Relaxed structures from a DFT study of the Si adatom on Si/Ti-terminated FeB-type TiSi(001)

They can include metastable forms and reference structures, such as a clean host or a free molecule. Learned potentials proposed many of the starting structures, and made any amorphous part.

The clean face (8 Si and 8 Ti atoms), relaxed in r2SCAN with the first 6 atoms held:
16
Lattice="3.6314 0 0 0 6.5063 0 0 0 24" pbc="T T F"
Ti 0.908 5.362 6.5
Si 2.724 3.539 6.582
Si 2.724 0.286 7.632
Ti 0.908 2.109 7.714
Ti 2.724 4.398 8.995
Si 0.908 6.22 9.077
Si 0.908 2.963 10.112
Ti 2.724 1.145 10.188
Si 2.724 3.53 11.548
Ti 0.908 5.352 11.532
Si 2.724 0.275 12.64
Ti 0.908 2.093 12.677
Ti 2.724 4.366 13.934
Si 0.908 6.24 14.22
Ti 2.724 1.373 15.034
Si 0.908 3.06 15.144

A slab (48 Si and 48 Ti atoms), relaxed in r2SCAN with the first 36 atoms held:
96
Lattice="10.8941 -6.5063 0 10.8941 6.5063 0 0 0 24" pbc="T T F"
Ti 4.539 -1.145 6.5
Ti 8.171 -1.145 6.5
Ti 11.802 -1.145 6.5
Ti 15.433 -1.145 6.5
Ti 19.065 -1.145 6.5
Ti 11.802 5.362 6.5
Si 6.355 -2.967 6.582
Si 9.986 -2.967 6.582
Si 13.618 -2.967 6.582
Si 6.355 3.539 6.582
Si 9.986 3.539 6.582
Si 13.618 3.539 6.582
Si 2.724 0.286 7.632
Si 6.355 0.286 7.632
Si 9.986 0.286 7.632
Si 13.618 0.286 7.632
Si 17.249 0.286 7.632
Si 20.88 0.286 7.632
Ti 8.171 -4.398 7.714
Ti 11.802 -4.398 7.714
Ti 4.539 2.109 7.714
Ti 8.171 2.109 7.714
Ti 11.802 2.109 7.714
Ti 15.433 2.109 7.714
Ti 6.355 -2.109 8.995
Ti 9.986 -2.109 8.995
Ti 13.618 -2.109 8.995
Ti 17.249 -2.109 8.995
Ti 9.986 4.398 8.995
Ti 13.618 4.398 8.995
Si 0.908 -0.286 9.077
Si 4.539 -0.286 9.077
Si 8.171 -0.286 9.077
Si 11.802 -0.286 9.077
Si 15.433 -0.286 9.077
Si 19.065 -0.286 9.077
Si 8.171 -3.543 10.111
Si 11.802 -3.543 10.111
Si 15.433 -3.543 10.111
Si 8.171 2.963 10.111
Si 11.802 2.963 10.111
Si 15.433 2.963 10.111
Ti 9.986 -5.361 10.188
Ti 2.724 1.145 10.188
Ti 6.355 1.145 10.188
Ti 9.986 1.145 10.188
Ti 13.618 1.145 10.188
Ti 17.249 1.145 10.188
Si 6.355 -2.977 11.549
Si 9.986 -2.977 11.549
Si 13.618 -2.977 11.549
Ti 4.539 -1.155 11.53
Ti 8.171 -1.155 11.53
Ti 11.802 -1.155 11.53
Ti 15.433 -1.155 11.53
Ti 19.065 -1.155 11.53
Si 6.355 3.529 11.549
Si 9.986 3.529 11.549
Si 13.618 3.529 11.549
Ti 11.802 5.351 11.53
Si 2.724 0.274 12.639
Si 6.355 0.274 12.639
Si 9.986 0.274 12.639
Si 13.618 0.274 12.639
Si 17.249 0.274 12.639
Si 20.88 0.274 12.639
Ti 8.171 -4.414 12.674
Ti 11.802 -4.414 12.674
Ti 4.539 2.092 12.674
Ti 8.171 2.092 12.674
Ti 11.802 2.092 12.674
Ti 15.433 2.092 12.674
Ti 6.355 -2.142 13.935
Ti 9.986 -2.141 13.935
Ti 13.618 -2.142 13.935
Ti 17.249 -2.142 13.935
Ti 9.986 4.365 13.935
Ti 13.618 4.365 13.935
Si 0.908 -0.266 14.217
Si 4.539 -0.266 14.217
Si 8.171 -0.266 14.217
Si 11.802 -0.266 14.217
Si 15.433 -0.266 14.217
Si 19.065 -0.266 14.217
Ti 9.986 -5.135 15.034
Ti 2.723 1.371 15.034
Ti 6.355 1.371 15.034
Ti 9.986 1.371 15.034
Ti 13.618 1.371 15.034
Ti 17.249 1.371 15.034
Si 8.171 -3.448 15.142
Si 11.802 -3.448 15.142
Si 15.433 -3.448 15.142
Si 8.171 3.058 15.142
Si 11.802 3.058 15.142
Si 15.433 3.058 15.142

A slab (49 Si and 48 Ti atoms), relaxed in r2SCAN with the first 36 atoms held:
97
Lattice="10.8941 -6.5063 0 10.8941 6.5063 0 0 0 24" pbc="T T F"
Ti 4.539 -1.145 6.5
Ti 8.171 -1.145 6.5
Ti 11.802 -1.145 6.5
Ti 15.433 -1.145 6.5
Ti 19.065 -1.145 6.5
Ti 11.802 5.362 6.5
Si 6.355 -2.967 6.582
Si 9.986 -2.967 6.582
Si 13.618 -2.967 6.582
Si 6.355 3.539 6.582
Si 9.986 3.539 6.582
Si 13.618 3.539 6.582
Si 2.724 0.286 7.632
Si 6.355 0.286 7.632
Si 9.986 0.286 7.632
Si 13.618 0.286 7.632
Si 17.249 0.286 7.632
Si 20.88 0.286 7.632
Ti 8.171 -4.398 7.714
Ti 11.802 -4.398 7.714
Ti 4.539 2.109 7.714
Ti 8.171 2.109 7.714
Ti 11.802 2.109 7.714
Ti 15.433 2.109 7.714
Ti 6.355 -2.109 8.995
Ti 9.986 -2.109 8.995
Ti 13.618 -2.109 8.995
Ti 17.249 -2.109 8.995
Ti 9.986 4.398 8.995
Ti 13.618 4.398 8.995
Si 0.908 -0.286 9.077
Si 4.539 -0.286 9.077
Si 8.171 -0.286 9.077
Si 11.802 -0.286 9.077
Si 15.433 -0.286 9.077
Si 19.065 -0.286 9.077
Si 8.176 -3.545 10.118
Si 11.802 -3.55 10.132
Si 15.428 -3.545 10.118
Si 8.166 2.964 10.111
Si 11.802 2.968 10.108
Si 15.438 2.964 10.111
Ti 9.987 -5.367 10.199
Ti 2.723 1.139 10.199
Ti 6.348 1.141 10.195
Ti 17.256 1.141 10.195
Ti 9.984 1.153 10.168
Ti 13.62 1.153 10.168
Ti 4.527 -1.159 11.533
Ti 8.139 -1.166 11.512
Ti 11.802 -1.158 11.456
Ti 15.465 -1.166 11.512
Ti 19.076 -1.159 11.533
Ti 11.802 5.35 11.536
Si 6.352 -2.984 11.555
Si 9.982 -2.964 11.583
Si 13.622 -2.965 11.583
Si 6.357 3.522 11.555
Si 9.984 3.524 11.553
Si 13.62 3.524 11.553
Si 6.339 0.26 12.645
Si 9.918 0.277 12.579
Si 13.686 0.277 12.579
Si 17.264 0.26 12.645
Ti 11.802 2.084 12.646
Ti 8.17 -4.424 12.682
Ti 11.802 -4.368 12.747
Si 2.712 0.275 12.654
Si 20.892 0.275 12.653
Ti 4.54 2.082 12.682
Ti 8.151 2.091 12.671
Ti 15.452 2.092 12.671
Si 11.802 -0.23 13.835
Ti 6.305 -2.173 13.959
Ti 17.299 -2.173 13.959
Ti 9.993 -2.09 14.003
Ti 13.611 -2.09 14.003
Ti 10 4.325 13.962
Ti 13.603 4.324 13.962
Si 0.908 -0.26 14.235
Si 4.514 -0.279 14.223
Si 8.139 -0.292 14.201
Si 15.464 -0.292 14.201
Si 19.089 -0.279 14.223
Ti 9.989 -5.108 15.048
Ti 6.338 1.344 15.046
Ti 17.265 1.344 15.046
Ti 2.721 1.399 15.048
Si 8.15 -3.45 15.144
Si 15.453 -3.45 15.144
Ti 10.054 1.18 15.086
Ti 13.549 1.18 15.086
Si 11.801 2.96 15.126
Si 8.221 2.956 15.155
Si 15.382 2.957 15.155
Si 11.802 -3.378 15.301
Si 11.802 -0.978 15.971

A slab (49 Si and 48 Ti atoms), relaxed in r2SCAN with the first 36 atoms held:
97
Lattice="10.8941 -6.5063 0 10.8941 6.5063 0 0 0 24" pbc="T T F"
Ti 4.539 -1.145 6.5
Ti 8.171 -1.145 6.5
Ti 11.802 -1.145 6.5
Ti 15.433 -1.145 6.5
Ti 19.065 -1.145 6.5
Ti 11.802 5.362 6.5
Si 6.355 -2.967 6.582
Si 9.986 -2.967 6.582
Si 13.618 -2.967 6.582
Si 6.355 3.539 6.582
Si 9.986 3.539 6.582
Si 13.618 3.539 6.582
Si 2.724 0.286 7.632
Si 6.355 0.286 7.632
Si 9.986 0.286 7.632
Si 13.618 0.286 7.632
Si 17.249 0.286 7.632
Si 20.88 0.286 7.632
Ti 8.171 -4.398 7.714
Ti 11.802 -4.398 7.714
Ti 4.539 2.109 7.714
Ti 8.171 2.109 7.714
Ti 11.802 2.109 7.714
Ti 15.433 2.109 7.714
Ti 6.355 -2.109 8.995
Ti 9.986 -2.109 8.995
Ti 13.618 -2.109 8.995
Ti 17.249 -2.109 8.995
Ti 9.986 4.398 8.995
Ti 13.618 4.398 8.995
Si 0.908 -0.286 9.077
Si 4.539 -0.286 9.077
Si 8.171 -0.286 9.077
Si 11.802 -0.286 9.077
Si 15.433 -0.286 9.077
Si 19.065 -0.286 9.077
Si 8.171 -3.545 10.109
Si 11.809 -3.543 10.119
Si 15.427 -3.543 10.119
Si 8.169 2.962 10.109
Si 11.802 2.965 10.109
Si 15.433 2.965 10.109
Ti 9.991 -5.361 10.189
Ti 2.723 1.141 10.202
Ti 6.35 1.145 10.189
Ti 9.987 1.146 10.183
Ti 13.618 1.149 10.182
Ti 17.248 1.146 10.183
Si 6.355 -2.978 11.545
Si 9.987 -2.981 11.546
Ti 4.537 -1.155 11.528
Ti 8.17 -1.16 11.527
Ti 19.065 -1.16 11.527
Ti 11.796 -1.15 11.521
Ti 15.439 -1.15 11.521
Si 6.354 3.525 11.546
Si 9.986 3.528 11.544
Si 13.617 3.53 11.547
Ti 11.804 5.351 11.528
Si 13.617 -2.972 11.582
Si 6.359 0.268 12.635
Si 9.982 0.275 12.63
Si 13.617 0.287 12.629
Si 17.253 0.275 12.63
Si 20.876 0.268 12.635
Ti 8.172 -4.413 12.676
Ti 11.79 -4.406 12.702
Si 2.723 0.28 12.665
Ti 4.55 2.1 12.702
Ti 8.169 2.093 12.676
Ti 11.8 2.093 12.669
Ti 15.435 2.093 12.669
Ti 6.361 -2.149 13.932
Ti 9.981 -2.137 13.921
Ti 17.254 -2.137 13.921
Ti 9.979 4.357 13.932
Ti 13.617 4.354 13.938
Ti 13.617 -2.103 13.989
Si 0.893 -0.287 14.212
Si 4.554 -0.287 14.212
Si 8.176 -0.276 14.219
Si 11.79 -0.254 14.194
Si 15.445 -0.254 14.194
Si 19.059 -0.276 14.219
Ti 9.966 -5.152 15.028
Ti 6.375 1.354 15.028
Ti 9.978 1.373 15.032
Ti 13.617 1.353 15.044
Ti 17.257 1.373 15.032
Si 8.174 -3.446 15.148
Ti 2.723 1.31 15.073
Si 11.802 3.05 15.141
Si 15.433 3.05 15.141
Si 8.166 3.06 15.148
Si 11.776 -3.437 15.161
Si 15.459 -3.437 15.161
Si 13.617 -3.006 16.542

A slab (49 Si and 48 Ti atoms), relaxed in r2SCAN with the first 36 atoms held:
97
Lattice="10.8941 -6.5063 0 10.8941 6.5063 0 0 0 24" pbc="T T F"
Ti 4.539 -1.145 6.5
Ti 8.171 -1.145 6.5
Ti 11.802 -1.145 6.5
Ti 15.433 -1.145 6.5
Ti 19.065 -1.145 6.5
Ti 11.802 5.362 6.5
Si 6.355 -2.967 6.582
Si 9.986 -2.967 6.582
Si 13.618 -2.967 6.582
Si 6.355 3.539 6.582
Si 9.986 3.539 6.582
Si 13.618 3.539 6.582
Si 2.724 0.286 7.632
Si 6.355 0.286 7.632
Si 9.986 0.286 7.632
Si 13.618 0.286 7.632
Si 17.249 0.286 7.632
Si 20.88 0.286 7.632
Ti 8.171 -4.398 7.714
Ti 11.802 -4.398 7.714
Ti 4.539 2.109 7.714
Ti 8.171 2.109 7.714
Ti 11.802 2.109 7.714
Ti 15.433 2.109 7.714
Ti 6.355 -2.109 8.995
Ti 9.986 -2.109 8.995
Ti 13.618 -2.109 8.995
Ti 17.249 -2.109 8.995
Ti 9.986 4.398 8.995
Ti 13.618 4.398 8.995
Si 0.908 -0.286 9.077
Si 4.539 -0.286 9.077
Si 8.171 -0.286 9.077
Si 11.802 -0.286 9.077
Si 15.433 -0.286 9.077
Si 19.065 -0.286 9.077
Si 8.172 -3.544 10.11
Si 11.802 -3.545 10.12
Si 15.432 -3.544 10.11
Si 8.177 2.963 10.108
Si 11.802 2.966 10.114
Si 15.427 2.963 10.108
Ti 9.984 -5.365 10.191
Ti 2.725 1.142 10.192
Ti 6.357 1.148 10.181
Ti 9.99 1.143 10.192
Ti 13.614 1.143 10.192
Ti 17.246 1.148 10.181
Si 6.349 -2.978 11.536
Ti 4.54 -1.151 11.52
Ti 8.173 -1.161 11.528
Ti 11.802 -1.162 11.534
Ti 15.431 -1.161 11.528
Ti 19.064 -1.152 11.52
Si 6.361 3.529 11.536
Ti 11.802 5.356 11.53
Si 9.983 -2.983 11.56
Si 13.621 -2.983 11.56
Si 9.988 3.536 11.554
Si 13.616 3.536 11.554
Si 2.728 0.283 12.65
Si 6.37 0.277 12.624
Si 9.987 0.266 12.644
Si 13.617 0.266 12.644
Si 17.234 0.276 12.624
Si 20.876 0.283 12.65
Ti 8.15 -4.41 12.674
Ti 11.802 -4.409 12.677
Ti 4.56 2.097 12.674
Ti 8.18 2.093 12.671
Ti 11.802 2.093 12.678
Ti 15.424 2.093 12.671
Ti 6.338 -2.136 13.91
Ti 17.265 -2.136 13.91
Ti 9.993 4.378 13.948
Ti 13.611 4.378 13.948
Ti 9.994 -2.16 13.958
Ti 13.61 -2.159 13.958
Si 4.573 -0.277 14.178
Si 8.175 -0.279 14.225
Si 11.802 -0.265 14.217
Si 15.429 -0.279 14.224
Si 19.031 -0.277 14.179
Si 0.908 -0.23 14.277
Ti 9.858 -5.123 15.037
Ti 2.852 1.383 15.036
Ti 6.371 1.375 15.027
Ti 9.985 1.37 15.038
Ti 13.619 1.37 15.038
Ti 17.233 1.375 15.027
Si 8.18 3.06 15.131
Si 15.424 3.06 15.131
Si 11.802 -3.505 15.186
Si 8.102 -3.394 15.156
Si 15.502 -3.394 15.156
Si 11.802 3.065 15.151
Si 11.802 -5.658 16.523

A slab (49 Si and 48 Ti atoms), relaxed in r2SCAN with the first 36 atoms held:
97
Lattice="10.8941 -6.5063 0 10.8941 6.5063 0 0 0 24" pbc="T T F"
Ti 4.539 -1.145 6.5
Ti 8.171 -1.145 6.5
Ti 11.802 -1.145 6.5
Ti 15.433 -1.145 6.5
Ti 19.065 -1.145 6.5
Ti 11.802 5.362 6.5
Si 6.355 -2.967 6.582
Si 9.986 -2.967 6.582
Si 13.618 -2.967 6.582
Si 6.355 3.539 6.582
Si 9.986 3.539 6.582
Si 13.618 3.539 6.582
Si 2.724 0.286 7.632
Si 6.355 0.286 7.632
Si 9.986 0.286 7.632
Si 13.618 0.286 7.632
Si 17.249 0.286 7.632
Si 20.88 0.286 7.632
Ti 8.171 -4.398 7.714
Ti 11.802 -4.398 7.714
Ti 4.539 2.109 7.714
Ti 8.171 2.109 7.714
Ti 11.802 2.109 7.714
Ti 15.433 2.109 7.714
Ti 6.355 -2.109 8.995
Ti 9.986 -2.109 8.995
Ti 13.618 -2.109 8.995
Ti 17.249 -2.109 8.995
Ti 9.986 4.398 8.995
Ti 13.618 4.398 8.995
Si 0.908 -0.286 9.077
Si 4.539 -0.286 9.077
Si 8.171 -0.286 9.077
Si 11.802 -0.286 9.077
Si 15.433 -0.286 9.077
Si 19.065 -0.286 9.077
Si 8.172 -3.541 10.109
Si 11.799 -3.543 10.11
Si 15.436 -3.543 10.11
Si 8.169 2.965 10.109
Si 11.803 2.96 10.114
Si 15.432 2.96 10.114
Ti 9.986 -5.361 10.188
Ti 2.723 1.143 10.187
Ti 6.355 1.146 10.188
Ti 9.984 1.145 10.19
Ti 13.618 1.142 10.195
Ti 17.251 1.145 10.189
Si 6.357 -2.976 11.544
Si 9.987 -2.972 11.549
Si 13.618 -2.992 11.536
Ti 4.543 -1.153 11.527
Ti 11.809 -1.153 11.547
Ti 15.426 -1.152 11.546
Ti 8.173 -1.15 11.528
Ti 19.062 -1.15 11.528
Si 6.354 3.534 11.549
Si 9.984 3.531 11.544
Ti 11.798 5.353 11.527
Si 13.617 3.526 11.554
Si 2.724 0.271 12.635
Si 6.362 0.278 12.639
Si 9.987 0.279 12.641
Si 13.617 0.297 12.636
Si 17.249 0.279 12.64
Si 20.873 0.278 12.639
Ti 8.172 -4.406 12.671
Ti 11.79 -4.419 12.679
Ti 4.551 2.088 12.679
Ti 8.169 2.1 12.671
Ti 11.793 2.096 12.696
Ti 15.442 2.096 12.696
Ti 13.618 -2.203 13.92
Ti 6.392 -2.132 13.922
Ti 9.989 -2.139 13.939
Ti 17.246 -2.139 13.938
Ti 9.949 4.374 13.922
Ti 13.617 4.375 13.929
Si 0.896 -0.278 14.213
Si 4.551 -0.278 14.213
Si 8.187 -0.253 14.215
Si 19.048 -0.253 14.215
Si 11.82 -0.279 14.262
Si 15.416 -0.277 14.258
Ti 9.991 -5.14 15.038
Ti 2.723 1.324 15.039
Ti 6.35 1.366 15.038
Ti 10.01 1.383 15.045
Ti 17.226 1.382 15.046
Si 8.175 -3.458 15.137
Ti 13.618 1.482 15.074
Si 8.166 3.048 15.137
Si 11.806 -3.464 15.171
Si 15.43 -3.464 15.172
Si 11.764 3.136 15.155
Si 15.471 3.136 15.154
Si 13.622 -0.826 15.984

A slab (49 Si and 48 Ti atoms), relaxed in r2SCAN with the first 36 atoms held:
97
Lattice="10.8941 -6.5063 0 10.8941 6.5063 0 0 0 24" pbc="T T F"
Ti 4.539 -1.145 6.5
Ti 8.171 -1.145 6.5
Ti 11.802 -1.145 6.5
Ti 15.433 -1.145 6.5
Ti 19.065 -1.145 6.5
Ti 11.802 5.362 6.5
Si 6.355 -2.967 6.582
Si 9.986 -2.967 6.582
Si 13.618 -2.967 6.582
Si 6.355 3.539 6.582
Si 9.986 3.539 6.582
Si 13.618 3.539 6.582
Si 2.724 0.286 7.632
Si 6.355 0.286 7.632
Si 9.986 0.286 7.632
Si 13.618 0.286 7.632
Si 17.249 0.286 7.632
Si 20.88 0.286 7.632
Ti 8.171 -4.398 7.714
Ti 11.802 -4.398 7.714
Ti 4.539 2.109 7.714
Ti 8.171 2.109 7.714
Ti 11.802 2.109 7.714
Ti 15.433 2.109 7.714
Ti 6.355 -2.109 8.995
Ti 9.986 -2.109 8.995
Ti 13.618 -2.109 8.995
Ti 17.249 -2.109 8.995
Ti 9.986 4.398 8.995
Ti 13.618 4.398 8.995
Si 0.908 -0.286 9.077
Si 4.539 -0.286 9.077
Si 8.171 -0.286 9.077
Si 11.802 -0.286 9.077
Si 15.433 -0.286 9.077
Si 19.065 -0.286 9.077
Si 8.166 -3.542 10.111
Si 11.802 -3.538 10.108
Si 15.438 -3.542 10.111
Si 8.176 2.961 10.118
Si 11.802 2.957 10.132
Si 15.428 2.961 10.118
Ti 9.984 -5.353 10.168
Ti 6.362 1.141 10.195
Ti 9.987 1.14 10.199
Ti 13.617 1.14 10.199
Ti 17.242 1.141 10.195
Ti 2.726 1.153 10.168
Ti 4.571 -1.166 11.512
Ti 8.182 -1.159 11.533
Ti 11.802 -1.156 11.536
Ti 15.422 -1.159 11.533
Ti 19.033 -1.166 11.512
Ti 11.802 5.348 11.456
Si 6.357 -2.984 11.555
Si 9.985 -2.982 11.553
Si 13.62 -2.982 11.553
Si 6.353 3.522 11.555
Si 9.982 3.542 11.583
Si 13.622 3.542 11.583
Ti 11.802 -4.423 12.646
Si 2.792 0.277 12.579
Si 6.371 0.26 12.645
Si 17.233 0.26 12.645
Si 20.812 0.277 12.579
Ti 8.152 -4.415 12.67
Si 9.998 0.275 12.654
Si 13.606 0.275 12.654
Ti 4.558 2.091 12.67
Ti 8.17 2.082 12.682
Ti 11.802 2.138 12.747
Ti 15.434 2.082 12.682
Si 0.908 -0.23 13.835
Ti 6.405 -2.172 13.959
Ti 10.001 -2.182 13.961
Ti 13.603 -2.182 13.962
Ti 17.199 -2.173 13.959
Ti 9.993 4.417 14.003
Ti 13.612 4.417 14.003
Si 4.571 -0.292 14.201
Si 8.196 -0.279 14.223
Si 11.802 -0.26 14.235
Si 15.408 -0.279 14.223
Si 19.034 -0.292 14.201
Ti 6.372 1.344 15.047
Ti 17.233 1.344 15.046
Ti 9.989 1.399 15.048
Ti 13.615 1.399 15.048
Ti 10.055 -5.327 15.085
Si 11.802 -3.547 15.126
Ti 2.655 1.18 15.085
Si 8.151 3.057 15.144
Si 15.454 3.057 15.144
Si 8.222 -3.55 15.155
Si 15.382 -3.55 15.155
Si 11.802 3.128 15.302
Si 11.802 5.528 15.97
